Relaxed point defects in Th3Ir4Si4 (Immm)

Each is one defect in a periodic cell, named by the atoms that it adds and removes. Nearby atoms may have rearranged, and its site needn't be the most stable one. Unless it was free, the lattice is the bulk crystal's, which may come from another functional.

One Th vacancy (Ir24Si24Th17), relaxed in r2SCAN:
65
Lattice="-4.1034 8.3669 0 12.3101 0 0 22.5685 6.2752 -12.2402" pbc="T T T"
Si 24.613 12.548 -11.074
Si 20.532 12.553 -11.074
Si 20.506 8.37 -11.047
Si 24.621 8.361 -11.043
Si 28.732 8.365 -11.045
Si 28.712 12.553 -11.045
Ir 20.528 6.279 -9.823
Ir 24.628 6.27 -9.83
Ir 28.695 6.27 -9.832
Ir 16.425 10.457 -9.836
Ir 20.526 10.468 -9.83
Ir 24.596 10.453 -9.835
Th 14.37 8.377 -8.688
Th 18.472 8.355 -8.684
Th 22.557 8.379 -8.684
Th 18.466 12.544 -8.694
Th 22.576 12.539 -8.696
Th 14.353 12.558 -8.691
Si 16.395 6.273 -7.4
Si 20.533 6.276 -7.394
Si 24.621 6.277 -7.416
Si 12.31 10.447 -7.4
Si 16.414 10.461 -7.411
Si 20.516 10.471 -7.398
Ir 12.312 4.196 -6.115
Ir 16.407 4.18 -6.101
Ir 20.521 4.183 -6.098
Ir 10.278 6.276 -6.14
Ir 14.343 6.275 -6.138
Ir 18.463 6.273 -6.14
Ir 12.309 8.356 -6.115
Ir 16.41 8.369 -6.099
Ir 20.522 8.372 -6.096
Ir 10.257 10.458 -6.12
Ir 14.364 10.458 -6.133
Ir 18.463 10.459 -6.129
Si 10.281 4.205 -4.823
Si 14.341 4.21 -4.819
Si 18.464 4.185 -4.82
Si 10.281 8.342 -4.818
Si 14.341 8.348 -4.822
Si 6.156 8.363 -4.819
Th 12.318 2.097 -3.557
Th 16.406 2.088 -3.557
Th 8.215 6.272 -3.564
Th 16.403 6.277 -3.565
Th 8.207 2.094 -3.546
Ir 14.361 4.142 -2.389
Ir 6.159 4.178 -2.396
Ir 10.248 4.153 -2.404
Ir 2.061 8.399 -2.401
Ir 6.144 8.373 -2.394
Ir 10.267 8.404 -2.388
Si 2.061 6.272 -1.266
Si 10.241 6.276 -1.26
Si 2.053 2.089 -1.197
Si 6.127 2.1 -1.204
Si 10.292 2.084 -1.204
Si 6.158 6.274 -1.214
Th -0.001 4.187 -0.05
Th 4.095 4.206 -0.014
Th 8.216 4.191 -0.028
Th 8.212 8.344 -0.019
Th 0.003 8.36 -0.05
Th 4.091 8.355 -0.029

One Ir vacancy (Ir23Si24Th18), relaxed in r2SCAN:
65
Lattice="-4.1034 8.3669 0 12.3101 0 0 22.5685 6.2752 -12.2402" pbc="T T T"
Th 30.776 6.275 -12.226
Th 26.664 10.454 -12.239
Th 30.782 10.465 -12.236
Si 24.623 8.33 -11.051
Si 20.469 8.377 -11.027
Si 28.754 8.359 -11.033
Si 24.662 12.542 -11.03
Si 20.502 12.59 -11.049
Si 28.681 12.558 -11.03
Ir 20.638 6.285 -9.861
Ir 28.602 6.264 -9.857
Ir 24.58 10.424 -9.832
Ir 16.416 10.458 -9.84
Ir 20.559 10.493 -9.829
Th 14.394 8.405 -8.683
Th 18.463 8.371 -8.688
Th 22.533 8.4 -8.679
Th 14.357 12.546 -8.687
Th 18.432 12.512 -8.686
Th 22.604 12.517 -8.685
Si 16.412 6.277 -7.439
Si 20.518 6.276 -7.446
Si 12.314 10.461 -7.414
Si 16.412 10.461 -7.418
Si 20.514 10.457 -7.414
Si 24.622 6.278 -7.346
Ir 18.467 6.275 -6.16
Ir 12.312 4.176 -6.101
Ir 16.413 4.187 -6.111
Ir 20.515 4.188 -6.114
Ir 10.247 6.271 -6.132
Ir 14.373 6.276 -6.126
Ir 12.315 8.376 -6.098
Ir 16.414 8.368 -6.113
Ir 20.512 8.362 -6.11
Ir 10.259 10.459 -6.145
Ir 14.361 10.461 -6.143
Ir 18.466 10.452 -6.146
Si 10.254 4.179 -4.827
Si 14.367 4.181 -4.821
Si 18.465 4.192 -4.822
Si 6.15 8.357 -4.818
Si 10.254 8.366 -4.833
Si 14.372 8.368 -4.814
Th 8.209 2.106 -3.552
Th 12.313 2.092 -3.552
Th 16.417 2.066 -3.551
Th 12.306 6.279 -3.552
Th 8.206 6.288 -3.547
Th 16.423 6.263 -3.55
Ir 6.15 4.186 -2.39
Ir 10.236 4.174 -2.417
Ir 14.375 4.192 -2.41
Ir 2.062 8.369 -2.391
Ir 6.143 8.368 -2.386
Ir 10.247 8.368 -2.435
Si 2.05 2.096 -1.208
Si 6.146 2.091 -1.192
Si 10.283 2.094 -1.191
Si 2.031 6.275 -1.195
Si 6.174 6.276 -1.187
Si 10.277 6.271 -1.206
Th 0.006 0 -0.002
Th -0.001 4.186 -0.022
Th -0.01 8.364 -0.006

One Si vacancy (Ir24Si23Th18), relaxed in r2SCAN:
65
Lattice="-4.1034 8.3669 0 12.3101 0 0 22.5685 6.2752 -12.2402" pbc="T T T"
Th 22.539 10.469 -12.229
Th 18.495 14.633 -12.23
Si 20.522 12.545 -11.079
Si 24.633 12.557 -11.051
Si 20.522 8.357 -11.026
Si 24.614 8.386 -11.021
Si 28.72 8.365 -11.047
Si 28.711 12.541 -11.049
Ir 20.536 6.262 -9.85
Ir 24.631 6.29 -9.823
Ir 28.697 6.277 -9.842
Ir 20.508 10.44 -9.81
Ir 16.449 10.452 -9.844
Ir 24.593 10.476 -9.836
Th 14.365 8.361 -8.679
Th 18.461 8.362 -8.685
Th 22.568 8.369 -8.686
Th 14.358 12.549 -8.694
Th 18.477 12.554 -8.723
Th 22.56 12.555 -8.718
Si 16.414 6.273 -7.41
Si 20.503 6.268 -7.433
Si 24.633 6.279 -7.411
Si 12.309 10.472 -7.416
Si 16.415 10.457 -7.419
Si 20.516 10.458 -7.403
Ir 10.256 6.275 -6.172
Ir 12.316 4.184 -6.101
Ir 16.409 4.184 -6.083
Ir 20.518 4.182 -6.108
Ir 14.359 6.276 -6.12
Ir 18.471 6.271 -6.125
Ir 12.313 8.373 -6.1
Ir 16.416 8.369 -6.084
Ir 20.512 8.364 -6.102
Ir 10.256 10.458 -6.12
Ir 14.363 10.458 -6.133
Ir 18.467 10.458 -6.12
Si 10.259 4.207 -4.861
Si 10.257 8.343 -4.858
Si 14.36 4.189 -4.81
Si 18.469 4.181 -4.811
Si 6.158 8.356 -4.811
Si 14.363 8.369 -4.807
Th 8.229 6.27 -3.555
Th 12.288 6.285 -3.555
Th 8.216 2.086 -3.532
Th 12.311 2.091 -3.522
Th 16.408 2.101 -3.532
Th 16.417 6.276 -3.539
Ir 10.292 4.181 -2.456
Ir 10.234 8.368 -2.452
Ir 14.303 4.147 -2.391
Ir 6.189 4.184 -2.389
Ir 2.012 8.366 -2.388
Ir 6.213 8.403 -2.389
Si 2.073 2.071 -1.164
Si 6.159 2.091 -1.198
Si 10.238 2.113 -1.166
Si 2.032 6.263 -1.207
Si 6.18 6.284 -1.207
Th 4.102 4.19 -0.004
Th 8.237 4.186 -0.008
Th -0.032 8.361 -0.005
Th 4.106 8.359 -0.005
